Relaxed structures: Zn0.625Mg0.375S0.9375Te0.0625/Al0.0625Ga0.9375As on GaAs(110)

Each layer is strained to the substrate's lattice, and an alloy is one quasirandom cell.

A superlattice of the two layers (Al2As32Ga30Mg12S30Te2Zn20), relaxed in r2SCAN:
128
Lattice="7.9917 0 0 0 11.302 0 0 0 31.3335" pbc="T T T"
Zn 3.98 5.547 0.931
Zn 0.023 5.56 0.95
S 6.004 9.909 0.946
Zn 0.022 11.266 0.9
S 2 4.187 0.971
S 5.999 4.215 0.956
S 2.002 9.853 1.006
Zn 3.99 11.269 0.965
S 0.01 1.428 2.766
Zn 2.017 2.732 2.849
Zn 6.003 2.748 2.808
S 3.933 6.906 2.847
Zn 2.017 8.271 2.801
Mg 5.987 8.254 2.784
S 4.009 1.417 2.851
S 0.073 6.908 2.885
Mg 0.011 11.015 4.497
S 5.978 4.247 4.646
S 2.033 4.164 4.747
Zn 3.972 5.536 4.735
S 2.036 9.674 4.677
S 5.952 9.724 4.71
Zn 0.033 5.492 4.765
Mg 3.978 11.187 4.761
Te 0.027 1.334 6.654
S 3.935 1.329 6.747
Zn 2.124 2.833 6.697
Mg 5.802 2.891 6.667
S 0.002 6.849 6.703
S 4 6.857 6.698
Mg 1.998 8.291 6.699
Mg 5.998 8.307 6.693
S 2.027 4.178 8.618
Zn 0.031 5.491 8.622
Zn 3.973 5.523 8.638
S 5.967 9.855 8.618
S 5.98 4.255 8.664
S 2.019 9.802 8.665
Zn 0.014 11.119 8.724
Zn 3.977 11.228 8.65
S 0.006 1.409 10.48
S 4.008 1.405 10.494
Zn 2.016 2.728 10.482
Zn 6.002 2.747 10.467
S 0.074 6.909 10.511
S 3.931 6.922 10.509
Zn 2.018 8.285 10.47
Mg 5.984 8.268 10.475
Mg 0.007 11.021 12.238
S 5.978 4.244 12.299
S 2.027 9.679 12.341
S 2.031 4.155 12.382
Zn 0.036 5.474 12.404
Zn 3.969 5.515 12.383
S 5.95 9.734 12.398
Mg 3.969 11.18 12.425
Mg 5.769 2.905 14.312
S 0.001 6.857 14.34
S 3.912 1.34 14.416
Te 0.033 1.397 14.373
Zn 2.137 2.923 14.402
S 3.997 6.859 14.358
Mg 2 8.296 14.351
Mg 5.992 8.301 14.365
Ga 3.979 0.037 16.443
As 2.029 4.323 16.368
As 5.977 4.343 16.405
Ga 0.005 5.678 16.422
As 2.001 9.92 16.374
As 5.977 9.939 16.367
Ga 4.002 5.726 16.479
Al 0 11.276 16.552
As 3.997 1.534 18.377
As 7.989 1.533 18.422
Ga 1.999 2.944 18.385
Ga 5.992 2.957 18.402
As 0.003 7.196 18.356
As 3.991 7.205 18.413
Ga 2.003 8.616 18.415
Ga 5.985 8.614 18.398
Ga 3.997 0.113 20.382
Ga 7.99 0.133 20.417
As 1.995 4.351 20.389
As 5.994 4.351 20.408
Ga 3.995 5.756 20.386
Ga 7.99 5.769 20.358
As 1.992 10.014 20.418
As 5.999 10.008 20.408
As -0.001 1.536 22.41
As 3.996 1.531 22.38
Ga 1.998 2.945 22.392
Ga 5.993 2.945 22.405
As 0 7.177 22.371
As 3.995 7.178 22.382
Ga 1.999 8.59 22.403
Ga 5.992 8.589 22.397
Al 0.001 0.114 24.388
Ga 3.995 0.112 24.376
As 1.999 4.358 24.391
As 5.992 4.359 24.399
Ga 0.001 5.767 24.372
Ga 3.995 5.769 24.379
As 1.996 10.004 24.403
As 5.996 10.006 24.393
As 0.001 1.536 26.369
As 3.996 1.529 26.374
Ga 2.001 2.949 26.394
Ga 5.992 2.947 26.397
As 0 7.177 26.375
As 3.997 7.176 26.378
Ga 2.001 8.587 26.4
Ga 5.992 8.588 26.387
Ga 0.002 0.13 28.358
Ga 3.996 0.127 28.376
As 2.001 4.369 28.398
As 5.993 4.363 28.4
Ga 0 5.788 28.388
Ga 3.999 5.79 28.387
As 1.998 10.006 28.401
As 5.996 10.008 28.383
Ga 2.003 2.872 30.329
Ga 5.994 2.871 30.336
Ga 5.997 8.544 30.337
As 0.006 1.481 30.368
As 3.995 1.473 30.402
As 0 7.131 30.425
As 4.001 7.133 30.421
Ga 2 8.533 30.357
